Relaxed crystal structures

TlDySe2 (R-3m), relaxed in HSE06:
{"group": "R-3m", "cell": {"a": 4.166, "c": 23.264}, "sites": [["Tl", "3a", 0, 0, 0], ["Dy", "3b", 0, 0, 0.5], ["Se", "6c", 0, 0, 0.2344]]}

Rb2Cu2Cl5 (Ima2), relaxed in HSE06:
{"group": "Ima2", "cell": {"a": 21.944, "b": 6.767, "c": 6.789}, "sites": [["Rb", "8c", 0.11, 0.0024, 0], ["Cu", "4a", 0, 0, 0.5001], ["Cu", "4b", 0.25, 0.5839, 0.9623], ["Cl", "4b", 0.25, 0.6046, 0.6113], ["Cl", "8c", 0.0001, 0.7499, 0.7499], ["Cl", "8c", 0.1524, 0.005, 0.5093]]}

Rb2Cu2Cl5 (Pnma), relaxed in HSE06:
{"group": "Pnma", "cell": {"a": 7.095, "b": 22.107, "c": 7.532}, "sites": [["Rb", "8d", 0.5091, 0.098, -0.023], ["Cu", "4a", 0, 0, 0], ["Cu", "4c", 0.9233, 0.25, 0.8661], ["Cl", "8d", 0.21, 1.0103, 0.2009], ["Cl", "8d", -0.0281, 0.1548, -0.06], ["Cl", "4c", 0.5918, 0.25, 0.9031]]}
